Relaxed structures from a DFT study of the reaction Ge-H* + Sn(NMe2)4 → Ge-Sn(NMe2)3* + HNMe2 (ligand exchange on a hydrogen-ended surface) on Ge(100)-(2×1), with one H on each dimer atom

They can include metastable forms and reference structures, such as a clean host or a free molecule. Learned potentials proposed many of the starting structures, and made any amorphous part.

A slab (C8Ge56H48N4Sn), relaxed in r2SCAN+rVV10 with the first 32 atoms held:
117
Lattice="11.3135 0 0 0 11.3135 0 0 0 30" pbc="T T F"
H 3.677 0.849 6.007
H 9.331 0.846 6
H 4.808 1.98 6.007
H 10.467 1.982 6
H 0.846 3.674 6
H 6.505 3.677 6.007
H 1.982 4.811 6
H 7.637 4.808 6.007
H 3.674 6.503 6
H 9.334 6.505 6.007
H 4.811 7.639 6
H 10.465 7.637 6.007
H 0.849 9.334 6.007
H 6.503 9.331 6
H 1.98 10.465 6.007
H 7.639 10.467 6
Ge 2.828 0 6.937
Ge 8.485 0 6.937
Ge 0 2.828 6.937
Ge 5.657 2.828 6.937
Ge 2.828 5.657 6.937
Ge 8.485 5.657 6.937
Ge 0 8.485 6.937
Ge 5.657 8.485 6.937
Ge 1.414 1.414 8.352
Ge 7.071 1.414 8.352
Ge 4.243 4.243 8.352
Ge 9.899 4.243 8.352
Ge 1.414 7.071 8.352
Ge 7.071 7.071 8.352
Ge 4.243 9.899 8.352
Ge 9.899 9.899 8.352
Ge 11.292 0.022 9.758
Ge 2.808 2.849 9.756
Ge 8.507 2.806 9.759
Ge 0.021 5.636 9.758
Ge 5.635 5.679 9.758
Ge 2.851 8.463 9.759
Ge 8.46 8.51 9.756
Ge 5.68 11.29 9.757
Ge 4.245 1.412 11.081
Ge 7.071 4.242 11.084
Ge 9.895 7.075 11.079
Ge 1.414 9.9 11.084
Ge 1.415 4.241 11.248
Ge 9.898 1.411 11.255
Ge 4.246 7.072 11.255
Ge 7.071 9.9 11.257
Ge 5.659 2.824 12.444
Ge 8.481 5.663 12.441
Ge 11.307 8.489 12.442
Ge 2.833 11.312 12.444
Ge 0.003 2.827 12.707
Ge 2.829 5.654 12.707
Ge 5.659 8.485 12.72
Ge 8.485 11.311 12.72
Ge 1.5 1.333 13.997
Ge 6.991 1.497 14.009
Ge 4.324 4.157 13.997
Ge 9.821 4.328 13.985
Ge 7.158 6.993 14.011
Ge 1.328 7.149 13.985
Ge 9.978 9.812 14.012
Ge 4.16 9.979 14.009
Ge 7.962 3.372 15.246
Ge 2.285 9.008 15.246
Ge 5.123 0.534 15.266
Ge 3.358 2.299 15.263
Ge 6.19 5.117 15.251
Ge 10.785 6.184 15.251
Ge 9.022 7.948 15.276
Ge 0.54 10.78 15.251
H 5.504 0.153 16.711
H 7.996 0.412 16.698
H 2.98 2.677 16.707
H 8.352 3.051 16.696
H 5.82 5.44 16.707
H 11.173 5.796 16.69
H 8.649 8.32 16.726
H 2.605 8.618 16.696
H 5.246 8.974 16.697
H 0.217 11.151 16.708
H 6.438 7.839 17.352
H 9.133 10.534 17.353
C 8.669 0.189 17.545
H 9.462 0.951 17.531
H 4.708 7.509 17.532
C 5.469 8.302 17.545
H 6.607 1.732 18.303
H 3.925 10.364 18.303
H 8.723 6.408 18.368
H 10.56 8.243 18.363
N 7.992 0.193 18.822
N 5.465 8.98 18.821
C 7.322 1.45 19.094
N 8.587 8.383 19.088
C 4.208 9.65 19.093
H 8.057 2.263 19.167
H 7.217 6.793 19.218
C 8.294 6.971 19.212
C 10 8.674 19.209
H 3.395 8.913 19.166
H 10.179 9.751 19.214
Sn 7.187 9.784 19.53
H 6.777 1.4 20.039
H 4.257 10.194 20.039
H 8.713 6.539 20.135
H 10.433 8.255 20.13
N 6.719 10.251 21.452
H 8.27 0.346 21.617
H 5.311 8.7 21.613
C 6.013 9.256 22.237
C 7.714 10.956 22.239
H 6.688 8.529 22.718
H 8.44 10.28 22.719
H 7.225 0.213 23.039
H 5.44 9.744 23.037

A slab (C8Ge56H48N4Sn), relaxed in r2SCAN+rVV10 with the first 32 atoms held:
117
Lattice="11.3135 0 0 0 11.3135 0 0 0 30" pbc="T T F"
H 3.677 0.849 6.007
H 9.331 0.846 6
H 4.808 1.98 6.007
H 10.467 1.982 6
H 0.846 3.674 6
H 6.505 3.677 6.007
H 1.982 4.811 6
H 7.637 4.808 6.007
H 3.674 6.503 6
H 9.334 6.505 6.007
H 4.811 7.639 6
H 10.465 7.637 6.007
H 0.849 9.334 6.007
H 6.503 9.331 6
H 1.98 10.465 6.007
H 7.639 10.467 6
Ge 2.828 0 6.937
Ge 8.485 0 6.937
Ge 0 2.828 6.937
Ge 5.657 2.828 6.937
Ge 2.828 5.657 6.937
Ge 8.485 5.657 6.937
Ge 0 8.485 6.937
Ge 5.657 8.485 6.937
Ge 1.414 1.414 8.352
Ge 7.071 1.414 8.352
Ge 4.243 4.243 8.352
Ge 9.899 4.243 8.352
Ge 1.414 7.071 8.352
Ge 7.071 7.071 8.352
Ge 4.243 9.899 8.352
Ge 9.899 9.899 8.352
Ge 11.292 0.022 9.758
Ge 8.507 2.804 9.757
Ge 2.806 2.85 9.759
Ge 0.021 5.638 9.758
Ge 5.635 5.681 9.758
Ge 2.85 8.464 9.758
Ge 8.461 8.507 9.76
Ge 5.68 11.29 9.757
Ge 4.244 1.411 11.082
Ge 7.072 4.242 11.079
Ge 9.898 7.072 11.087
Ge 1.414 9.9 11.086
Ge 9.897 1.409 11.253
Ge 1.414 4.248 11.251
Ge 4.246 7.077 11.254
Ge 7.066 9.896 11.258
Ge 5.655 2.831 12.438
Ge 8.486 5.651 12.444
Ge 11.306 8.494 12.449
Ge 2.836 11.308 12.448
Ge 11.311 2.829 12.703
Ge 2.831 5.665 12.709
Ge 5.655 8.485 12.729
Ge 8.48 11.308 12.717
Ge 1.494 1.336 13.983
Ge 6.987 1.501 13.995
Ge 4.327 4.167 13.993
Ge 9.82 4.318 14.001
Ge 7.155 6.977 14.004
Ge 1.333 7.162 13.995
Ge 9.968 9.811 14.021
Ge 4.157 9.984 14.03
Ge 3.345 2.314 15.246
Ge 5.117 0.562 15.26
Ge 7.956 3.353 15.261
Ge 6.189 5.116 15.261
Ge 10.798 6.177 15.251
Ge 9.021 7.922 15.267
Ge 2.271 9.028 15.273
Ge 0.52 10.806 15.255
H 5.179 8.085 16.432
H 5.497 0.246 16.715
H 2.967 2.688 16.69
H 8.331 2.96 16.702
H 5.821 5.488 16.703
H 11.197 5.807 16.691
H 8.629 8.233 16.722
H 2.606 8.646 16.725
H 0.17 11.23 16.69
H 6.543 9.137 16.836
H 8.645 10.656 17.063
C 5.679 8.619 17.258
H 10.602 9.025 17.629
H 4.966 9.38 17.616
H 7.884 5.557 18.026
H 4.345 6.513 18.125
C 8.522 10.716 18.16
N 6.082 7.679 18.276
H 9.605 5.33 18.411
H 7.476 10.96 18.361
H 9.133 0.251 18.502
C 10.31 9.17 18.684
C 8.587 5.343 18.835
N 8.912 9.502 18.835
C 4.934 7.035 18.893
H 10.947 9.971 19.084
H 8.375 4.328 19.201
H 10.549 8.248 19.219
H 4.255 7.741 19.397
Sn 7.622 8.115 19.549
H 5.26 6.289 19.622
N 8.436 6.309 19.899
H 10.407 6.128 20.686
C 9.35 6.104 21.001
H 7.696 10.722 21.07
N 7.141 8.735 21.424
H 9.176 5.125 21.467
H 5.977 10.529 21.492
C 6.995 10.151 21.684
H 9.204 6.871 21.764
H 6.397 6.862 22
H 5.182 8.158 22.066
C 6.247 7.921 22.222
H 7.226 10.366 22.736
H 6.459 8.069 23.29

A slab (C8Ge56H48N4Sn), relaxed in r2SCAN+rVV10 with the first 32 atoms held:
117
Lattice="11.3135 0 0 0 11.3135 0 0 0 30" pbc="T T F"
H 3.677 0.849 6.007
H 9.331 0.846 6
H 4.808 1.98 6.007
H 10.467 1.982 6
H 0.846 3.674 6
H 6.505 3.677 6.007
H 1.982 4.811 6
H 7.637 4.808 6.007
H 3.674 6.503 6
H 9.334 6.505 6.007
H 4.811 7.639 6
H 10.465 7.637 6.007
H 0.849 9.334 6.007
H 6.503 9.331 6
H 1.98 10.465 6.007
H 7.639 10.467 6
Ge 2.828 0 6.937
Ge 8.485 0 6.937
Ge 0 2.828 6.937
Ge 5.657 2.828 6.937
Ge 2.828 5.657 6.937
Ge 8.485 5.657 6.937
Ge 0 8.485 6.937
Ge 5.657 8.485 6.937
Ge 1.414 1.414 8.352
Ge 7.071 1.414 8.352
Ge 4.243 4.243 8.352
Ge 9.899 4.243 8.352
Ge 1.414 7.071 8.352
Ge 7.071 7.071 8.352
Ge 4.243 9.899 8.352
Ge 9.899 9.899 8.352
Ge 11.291 0.023 9.756
Ge 8.507 2.806 9.758
Ge 2.807 2.85 9.757
Ge 0.02 5.638 9.757
Ge 5.636 5.679 9.758
Ge 2.852 8.463 9.758
Ge 8.46 8.507 9.758
Ge 5.681 11.288 9.756
Ge 4.247 1.412 11.078
Ge 7.073 4.244 11.085
Ge 9.894 7.071 11.085
Ge 1.415 9.901 11.08
Ge 1.415 4.247 11.249
Ge 9.897 1.411 11.253
Ge 4.248 7.074 11.256
Ge 7.066 9.895 11.259
Ge 5.658 2.825 12.44
Ge 11.306 8.494 12.438
Ge 2.837 11.31 12.439
Ge 8.483 5.657 12.453
Ge 0.001 2.832 12.702
Ge 2.832 5.66 12.709
Ge 5.656 8.482 12.732
Ge 8.481 11.308 12.713
Ge 1.502 1.339 13.977
Ge 6.987 1.493 13.999
Ge 4.329 4.159 13.995
Ge 9.821 4.32 14.002
Ge 7.157 6.983 14.025
Ge 1.33 7.162 13.982
Ge 9.973 9.814 14.008
Ge 4.153 9.983 14.02
Ge 10.801 6.183 15.249
Ge 0.524 10.808 15.238
Ge 5.123 0.541 15.265
Ge 3.354 2.303 15.252
Ge 7.961 3.346 15.261
Ge 6.192 5.104 15.267
Ge 9.029 7.942 15.279
Ge 2.263 9.03 15.257
H 5.51 0.181 16.709
H 2.968 2.681 16.694
H 8.335 2.96 16.705
H 5.796 5.436 16.711
H 11.23 5.797 16.674
H 8.655 8.302 16.728
H 2.57 8.651 16.714
H 5.044 9.032 16.717
H 0.185 11.226 16.676
H 8.929 10.676 16.956
H 6.221 7.756 17.083
C 5.389 8.331 17.492
H 4.56 7.627 17.678
H 10.74 9.069 17.957
C 8.691 10.928 18.004
H 7.627 11.171 18.05
H 9.261 0.52 18.255
H 9.193 5.177 18.313
H 9.896 6.781 18.514
N 5.795 9.027 18.685
H 4.318 10.529 18.687
H 6.864 4.798 18.872
C 9.187 6.075 18.948
C 10.405 9.492 18.922
N 9.01 9.865 18.932
N 7.855 6.641 18.975
H 11.035 10.371 19.116
C 4.73 9.747 19.342
C 6.88 5.7 19.499
H 5.877 6.135 19.473
Sn 7.558 8.592 19.538
H 3.892 9.083 19.615
H 10.618 8.756 19.702
H 9.562 5.769 19.939
H 5.095 10.222 20.254
H 7.089 5.375 20.531
N 7.288 9.008 21.511
H 5.557 7.828 21.644
H 9.055 10.113 21.682
C 6.391 8.159 22.268
C 8.402 9.492 22.298
H 6.881 7.264 22.685
H 9.006 8.683 22.743
H 5.969 8.718 23.114
H 8.034 10.111 23.128

A slab (C8Ge56H48N4Sn), relaxed in r2SCAN+rVV10 with the first 32 atoms held:
117
Lattice="11.3135 0 0 0 11.3135 0 0 0 30" pbc="T T F"
H 3.677 0.848 6.007
H 9.331 0.846 6
H 4.808 1.98 6.007
H 10.467 1.982 6
H 0.846 3.674 6
H 6.505 3.677 6.007
H 1.982 4.811 6
H 7.637 4.808 6.007
H 3.674 6.503 6
H 9.334 6.505 6.007
H 4.811 7.639 6
H 10.465 7.637 6.007
H 0.848 9.334 6.007
H 6.503 9.331 6
H 1.98 10.465 6.007
H 7.639 10.467 6
Ge 2.828 0 6.937
Ge 8.485 0 6.937
Ge 0 2.828 6.937
Ge 5.657 2.828 6.937
Ge 2.828 5.657 6.937
Ge 8.485 5.657 6.937
Ge 0 8.485 6.937
Ge 5.657 8.485 6.937
Ge 1.414 1.414 8.352
Ge 7.071 1.414 8.352
Ge 4.243 4.243 8.352
Ge 9.899 4.243 8.352
Ge 1.414 7.071 8.352
Ge 7.071 7.071 8.352
Ge 4.243 9.899 8.352
Ge 9.899 9.899 8.352
Ge 11.291 0.021 9.758
Ge 2.808 2.849 9.756
Ge 8.507 2.806 9.759
Ge 0.02 5.636 9.758
Ge 5.635 5.679 9.758
Ge 2.851 8.463 9.759
Ge 8.46 8.51 9.756
Ge 5.68 11.29 9.758
Ge 4.244 1.412 11.082
Ge 7.071 4.243 11.085
Ge 9.895 7.075 11.079
Ge 1.414 9.899 11.085
Ge 1.415 4.241 11.248
Ge 9.898 1.411 11.255
Ge 4.245 7.072 11.255
Ge 7.07 9.9 11.258
Ge 5.658 2.824 12.445
Ge 8.481 5.664 12.443
Ge 11.306 8.489 12.443
Ge 2.832 11.312 12.445
Ge 0.003 2.828 12.707
Ge 2.829 5.654 12.707
Ge 5.659 8.485 12.72
Ge 8.485 11.311 12.72
Ge 1.499 1.333 13.998
Ge 6.99 1.497 14.009
Ge 4.324 4.157 13.998
Ge 9.821 4.329 13.986
Ge 7.158 6.994 14.013
Ge 1.327 7.149 13.986
Ge 9.976 9.812 14.013
Ge 4.16 9.98 14.009
Ge 7.962 3.373 15.245
Ge 2.284 9.008 15.245
Ge 5.124 0.533 15.267
Ge 3.358 2.299 15.265
Ge 6.19 5.118 15.251
Ge 10.785 6.185 15.253
Ge 9.022 7.948 15.28
Ge 0.539 10.78 15.252
H 5.506 0.151 16.711
H 8.009 0.419 16.687
H 2.979 2.678 16.708
H 8.353 3.051 16.694
H 5.82 5.441 16.708
H 11.173 5.797 16.693
H 8.652 8.318 16.731
H 2.606 8.617 16.694
H 5.237 8.96 16.691
H 0.215 11.149 16.708
H 6.427 7.833 17.365
H 9.136 10.543 17.361
C 8.671 0.199 17.544
H 9.464 0.96 17.537
H 4.697 7.505 17.542
C 5.458 8.299 17.548
H 6.602 1.749 18.268
H 3.908 10.367 18.273
H 8.716 6.42 18.401
H 10.552 8.257 18.399
N 7.976 0.209 18.812
N 5.449 8.993 18.816
C 7.303 1.467 19.071
N 8.572 8.401 19.101
C 4.191 9.665 19.076
H 8.038 2.28 19.155
H 7.202 6.812 19.234
C 8.279 6.99 19.236
C 9.982 8.696 19.234
H 3.378 8.93 19.16
H 10.159 9.773 19.229
Sn 7.167 9.804 19.524
H 6.743 1.418 20.007
H 4.24 10.225 20.012
H 8.689 6.569 20.166
H 10.406 8.288 20.165
N 6.687 10.289 21.437
H 8.236 0.386 21.595
H 5.279 8.738 21.605
C 5.962 9.316 22.231
C 7.662 11.019 22.225
H 8.373 10.357 22.746
H 6.626 8.607 22.751
H 7.154 0.303 22.994
H 5.365 9.825 23

A slab (C6Ge56H41N3Sn), relaxed in r2SCAN+rVV10 with the first 32 atoms held:
107
Lattice="11.3135 0 0 0 11.3135 0 0 0 30" pbc="T T F"
H 3.677 0.849 6.007
H 9.331 0.846 6
H 4.808 1.98 6.007
H 10.467 1.982 6
H 0.846 3.674 6
H 6.505 3.677 6.007
H 1.982 4.811 6
H 7.637 4.808 6.007
H 3.674 6.503 6
H 9.334 6.505 6.007
H 4.811 7.639 6
H 10.465 7.637 6.007
H 0.849 9.334 6.007
H 6.503 9.331 6
H 1.98 10.465 6.007
H 7.639 10.467 6
Ge 2.828 0 6.937
Ge 8.485 0 6.937
Ge 0 2.828 6.937
Ge 5.657 2.828 6.937
Ge 2.828 5.657 6.937
Ge 8.485 5.657 6.937
Ge 0 8.485 6.937
Ge 5.657 8.485 6.937
Ge 1.414 1.414 8.352
Ge 7.071 1.414 8.352
Ge 4.243 4.243 8.352
Ge 9.899 4.243 8.352
Ge 1.414 7.071 8.352
Ge 7.071 7.071 8.352
Ge 4.243 9.899 8.352
Ge 9.899 9.899 8.352
Ge 11.291 0.022 9.758
Ge 2.807 2.849 9.759
Ge 8.507 2.806 9.757
Ge 0.022 5.635 9.758
Ge 5.634 5.679 9.758
Ge 2.851 8.463 9.757
Ge 8.462 8.508 9.758
Ge 5.679 11.291 9.759
Ge 4.243 1.412 11.087
Ge 7.068 4.239 11.082
Ge 9.898 7.072 11.082
Ge 1.417 9.901 11.082
Ge 9.899 1.415 11.254
Ge 1.415 4.242 11.253
Ge 4.242 7.071 11.254
Ge 7.069 9.899 11.256
Ge 5.657 2.827 12.449
Ge 8.485 5.653 12.439
Ge 0.002 8.484 12.439
Ge 2.829 11.312 12.45
Ge 8.482 0.003 12.715
Ge 0.001 2.827 12.713
Ge 2.829 5.655 12.713
Ge 5.653 8.487 12.716
Ge 1.494 1.329 14.006
Ge 6.989 1.497 14.012
Ge 4.327 4.161 14.005
Ge 9.815 4.323 13.997
Ge 7.148 6.98 13.993
Ge 1.332 7.154 13.997
Ge 9.987 9.821 13.994
Ge 4.157 9.98 14.013
Ge 10.773 6.196 15.245
Ge 5.121 0.534 15.265
Ge 3.356 2.301 15.262
Ge 7.954 3.366 15.262
Ge 6.189 5.123 15.268
Ge 8.997 7.971 15.266
Ge 2.287 9.015 15.262
Ge 0.531 10.78 15.268
H 5.781 8.28 16.424
H 8.711 11.183 16.446
H 5.491 0.163 16.711
H 2.983 2.677 16.707
H 8.333 3.015 16.71
H 5.839 5.484 16.719
H 11.156 5.815 16.686
H 2.635 8.636 16.711
H 0.17 11.13 16.719
C 8.706 0.148 17.505
C 5.491 8.254 17.481
H 9.424 0.972 17.628
H 4.672 7.526 17.575
H 7.707 0.554 17.738
H 5.074 9.243 17.735
Sn 8.504 8.449 17.794
N 6.607 7.871 18.314
N 9.079 10.34 18.337
H 9.883 5.309 18.644
H 0.32 7.064 18.672
H 8.221 5.758 19.084
N 9.572 7.362 19.139
H 11.175 8.717 19.133
C 9.274 5.954 19.299
C 10.977 7.661 19.327
C 6.261 7.891 19.723
C 9.02 10.674 19.748
H 5.479 7.147 19.929
H 9.752 0.146 19.98
H 5.874 8.869 20.054
H 8.031 11.048 20.06
H 9.471 5.64 20.334
H 7.13 7.645 20.335
H 11.275 7.446 20.363
H 9.259 9.801 20.358

A slab (C6Ge56H41N3Sn), relaxed in r2SCAN+rVV10 with the first 32 atoms held:
107
Lattice="11.3135 0 0 0 11.3135 0 0 0 30" pbc="T T F"
H 3.677 0.849 6.007
H 9.331 0.846 6
H 4.808 1.98 6.007
H 10.467 1.982 6
H 0.846 3.674 6
H 6.505 3.677 6.007
H 1.982 4.811 6
H 7.637 4.808 6.007
H 3.674 6.503 6
H 9.334 6.505 6.007
H 4.811 7.639 6
H 10.465 7.637 6.007
H 0.849 9.334 6.007
H 6.503 9.331 6
H 1.98 10.465 6.007
H 7.639 10.467 6
Ge 2.828 0 6.937
Ge 8.485 0 6.937
Ge 0 2.828 6.937
Ge 5.657 2.828 6.937
Ge 2.828 5.657 6.937
Ge 8.485 5.657 6.937
Ge 0 8.485 6.937
Ge 5.657 8.485 6.937
Ge 1.414 1.414 8.352
Ge 7.071 1.414 8.352
Ge 4.243 4.243 8.352
Ge 9.899 4.243 8.352
Ge 1.414 7.071 8.352
Ge 7.071 7.071 8.352
Ge 4.243 9.899 8.352
Ge 9.899 9.899 8.352
Ge 11.291 0.023 9.757
Ge 2.808 2.849 9.758
Ge 8.507 2.805 9.756
Ge 0.023 5.634 9.757
Ge 5.635 5.679 9.757
Ge 2.852 8.463 9.756
Ge 8.462 8.508 9.757
Ge 5.679 11.291 9.758
Ge 4.244 1.413 11.086
Ge 7.069 4.238 11.081
Ge 9.898 7.071 11.08
Ge 1.418 9.902 11.08
Ge 9.899 1.415 11.253
Ge 1.416 4.242 11.252
Ge 4.243 7.071 11.253
Ge 7.07 9.899 11.255
Ge 5.658 2.827 12.449
Ge 8.486 5.652 12.438
Ge 0.003 8.486 12.436
Ge 2.83 11.312 12.447
Ge 8.482 0.003 12.713
Ge 0.002 2.827 12.711
Ge 2.831 5.655 12.711
Ge 5.654 8.486 12.716
Ge 1.495 1.33 14.001
Ge 6.99 1.497 14.011
Ge 4.329 4.163 14.005
Ge 9.816 4.323 13.996
Ge 7.152 6.98 13.994
Ge 1.334 7.156 13.991
Ge 9.988 9.822 13.991
Ge 4.158 9.981 14.011
Ge 10.776 6.198 15.24
Ge 5.119 0.537 15.263
Ge 3.355 2.302 15.259
Ge 7.956 3.365 15.261
Ge 6.192 5.124 15.27
Ge 9.002 7.972 15.265
Ge 2.286 9.017 15.258
Ge 0.531 10.783 15.263
H 5.79 8.326 16.387
H 8.727 11.182 16.475
H 5.487 0.168 16.71
H 2.98 2.674 16.704
H 8.336 3.01 16.707
H 5.846 5.486 16.721
H 11.166 5.819 16.679
H 2.631 8.638 16.708
H 0.168 11.135 16.713
C 5.488 8.258 17.438
C 8.691 0.129 17.538
H 4.667 7.528 17.494
H 9.391 0.962 17.693
H 5.067 9.236 17.727
H 7.68 0.516 17.752
Sn 8.498 8.427 17.795
N 6.592 7.842 18.27
N 9.062 10.314 18.362
H 9.867 5.285 18.582
H 0.294 7.05 18.689
H 8.199 5.707 19.022
N 9.538 7.319 19.147
H 11.135 8.679 19.217
C 9.248 5.903 19.254
C 10.941 7.614 19.363
C 6.223 7.795 19.672
H 5.452 7.028 19.834
C 8.963 10.629 19.777
H 9.673 0.114 20.033
H 5.813 8.751 20.038
H 7.96 10.979 20.07
H 9.439 5.555 20.278
H 7.088 7.54 20.287
H 11.227 7.355 20.391
H 9.208 9.754 20.382

A slab (C6Ge56H41N3Sn), relaxed in r2SCAN+rVV10 with the first 32 atoms held:
107
Lattice="11.3135 0 0 0 11.3135 0 0 0 30" pbc="T T F"
H 3.677 0.849 6.007
H 9.331 0.846 6
H 4.808 1.98 6.007
H 10.467 1.982 6
H 0.846 3.674 6
H 6.505 3.677 6.007
H 1.982 4.811 6
H 7.637 4.808 6.007
H 3.674 6.503 6
H 9.334 6.505 6.007
H 4.811 7.639 6
H 10.465 7.637 6.007
H 0.849 9.334 6.007
H 6.503 9.331 6
H 1.98 10.465 6.007
H 7.639 10.467 6
Ge 2.828 0 6.937
Ge 8.485 0 6.937
Ge 0 2.828 6.937
Ge 5.657 2.828 6.937
Ge 2.828 5.657 6.937
Ge 8.485 5.657 6.937
Ge 0 8.485 6.937
Ge 5.657 8.485 6.937
Ge 1.414 1.414 8.352
Ge 7.071 1.414 8.352
Ge 4.243 4.243 8.352
Ge 9.899 4.243 8.352
Ge 1.414 7.071 8.352
Ge 7.071 7.071 8.352
Ge 4.243 9.899 8.352
Ge 9.899 9.899 8.352
Ge 11.291 0.023 9.758
Ge 2.807 2.849 9.758
Ge 8.507 2.806 9.756
Ge 0.022 5.635 9.757
Ge 5.634 5.679 9.758
Ge 2.851 8.463 9.757
Ge 8.462 8.508 9.758
Ge 5.679 11.291 9.758
Ge 4.243 1.413 11.086
Ge 7.068 4.238 11.081
Ge 9.898 7.071 11.081
Ge 1.417 9.902 11.081
Ge 9.898 1.415 11.253
Ge 1.415 4.242 11.253
Ge 4.242 7.071 11.253
Ge 7.069 9.9 11.255
Ge 2.829 -0.001 12.448
Ge 5.657 2.827 12.449
Ge 8.485 5.653 12.438
Ge 0.002 8.485 12.438
Ge 8.482 0.003 12.714
Ge 0.001 2.828 12.711
Ge 2.83 5.656 12.712
Ge 5.653 8.487 12.715
Ge 1.494 1.331 14.003
Ge 6.989 1.497 14.012
Ge 4.328 4.163 14.005
Ge 9.815 4.324 13.996
Ge 7.149 6.98 13.993
Ge 1.332 7.155 13.995
Ge 9.988 9.822 13.992
Ge 4.157 9.981 14.011
Ge 10.774 6.196 15.245
Ge 5.118 0.537 15.264
Ge 3.354 2.303 15.26
Ge 7.955 3.366 15.261
Ge 6.191 5.123 15.269
Ge 8.999 7.972 15.263
Ge 2.286 9.018 15.259
Ge 0.531 10.783 15.265
H 5.778 8.317 16.397
H 8.745 11.186 16.46
H 5.486 0.168 16.712
H 2.978 2.678 16.704
H 8.336 3.013 16.708
H 5.841 5.485 16.72
H 11.155 5.818 16.687
H 2.629 8.64 16.709
H 0.169 11.134 16.715
C 8.702 0.139 17.522
H 4.659 7.537 17.521
C 5.48 8.265 17.45
H 7.691 0.53 17.727
H 9.405 0.97 17.678
H 5.062 9.249 17.725
Sn 8.492 8.438 17.79
N 6.589 7.861 18.283
N 9.063 10.326 18.354
H 9.854 5.288 18.627
H 0.296 7.046 18.721
H 8.186 5.734 19.044
N 9.537 7.336 19.141
H 11.136 8.692 19.191
C 9.235 5.926 19.28
C 10.936 7.633 19.367
C 6.227 7.84 19.688
C 8.947 10.648 19.766
H 5.453 7.08 19.866
H 9.656 0.132 20.028
H 5.824 8.803 20.04
H 7.941 11.004 20.043
H 9.415 5.6 20.313
H 7.093 7.588 20.303
H 11.208 7.406 20.407
H 9.18 9.775 20.378

A slab (C6Ge56H41N3Sn), relaxed in r2SCAN+rVV10 with the first 32 atoms held:
107
Lattice="11.3135 0 0 0 11.3135 0 0 0 30" pbc="T T F"
H 3.677 0.848 6.007
H 9.331 0.846 6
H 4.808 1.98 6.007
H 10.467 1.982 6
H 0.846 3.674 6
H 6.505 3.677 6.007
H 1.982 4.811 6
H 7.637 4.808 6.007
H 3.674 6.503 6
H 9.334 6.505 6.007
H 4.811 7.639 6
H 10.465 7.637 6.007
H 0.848 9.334 6.007
H 6.503 9.331 6
H 1.98 10.465 6.007
H 7.639 10.467 6
Ge 2.828 0 6.937
Ge 8.485 0 6.937
Ge 0 2.828 6.937
Ge 5.657 2.828 6.937
Ge 2.828 5.657 6.937
Ge 8.485 5.657 6.937
Ge 0 8.485 6.937
Ge 5.657 8.485 6.937
Ge 1.414 1.414 8.352
Ge 7.071 1.414 8.352
Ge 4.243 4.243 8.352
Ge 9.899 4.243 8.352
Ge 1.414 7.071 8.352
Ge 7.071 7.071 8.352
Ge 4.243 9.899 8.352
Ge 9.899 9.899 8.352
Ge 11.291 0.022 9.758
Ge 2.808 2.849 9.758
Ge 8.507 2.806 9.757
Ge 0.022 5.635 9.758
Ge 5.634 5.679 9.758
Ge 2.851 8.463 9.757
Ge 8.461 8.509 9.758
Ge 5.679 11.291 9.759
Ge 4.244 1.413 11.086
Ge 7.068 4.239 11.081
Ge 9.899 7.072 11.081
Ge 1.418 9.902 11.081
Ge 9.899 1.415 11.253
Ge 1.415 4.242 11.253
Ge 4.242 7.072 11.253
Ge 7.07 9.901 11.256
Ge 2.83 -0.001 12.449
Ge 5.658 2.827 12.449
Ge 8.485 5.654 12.438
Ge 0.004 8.485 12.438
Ge 8.483 0.004 12.715
Ge 0.001 2.827 12.712
Ge 2.829 5.656 12.712
Ge 5.653 8.488 12.715
Ge 1.494 1.33 14.004
Ge 6.989 1.499 14.012
Ge 4.327 4.163 14.004
Ge 9.815 4.325 13.995
Ge 7.149 6.982 13.993
Ge 1.333 7.156 13.995
Ge 9.989 9.821 13.992
Ge 4.158 9.981 14.012
Ge 10.774 6.197 15.242
Ge 5.12 0.537 15.264
Ge 3.355 2.302 15.259
Ge 7.954 3.37 15.259
Ge 6.189 5.126 15.266
Ge 8.999 7.972 15.264
Ge 2.288 9.017 15.261
Ge 0.532 10.781 15.267
H 5.793 8.291 16.436
H 8.678 11.182 16.424
H 5.489 0.168 16.711
H 2.979 2.679 16.704
H 8.334 3.021 16.707
H 5.838 5.487 16.717
H 11.157 5.814 16.682
H 2.639 8.636 16.708
H 0.169 11.132 16.717
C 8.706 0.154 17.481
C 5.509 8.267 17.494
H 9.426 0.98 17.576
H 4.689 7.542 17.595
H 7.714 0.561 17.741
H 5.096 9.258 17.749
Sn 8.524 8.456 17.794
N 6.629 7.883 18.323
N 9.105 10.353 18.31
H 9.895 5.327 18.638
H 0.341 7.079 18.625
H 8.249 5.78 19.128
N 9.604 7.382 19.141
H 11.211 8.732 19.1
C 9.308 5.974 19.311
C 11.015 7.676 19.297
C 6.289 7.911 19.734
C 9.087 10.699 19.72
H 9.825 0.174 19.922
H 5.507 7.168 19.947
H 5.905 8.891 20.062
H 8.107 11.076 20.056
H 9.537 5.662 20.339
H 0.021 7.458 20.325
H 7.161 7.666 20.343
H 9.345 9.831 20.329
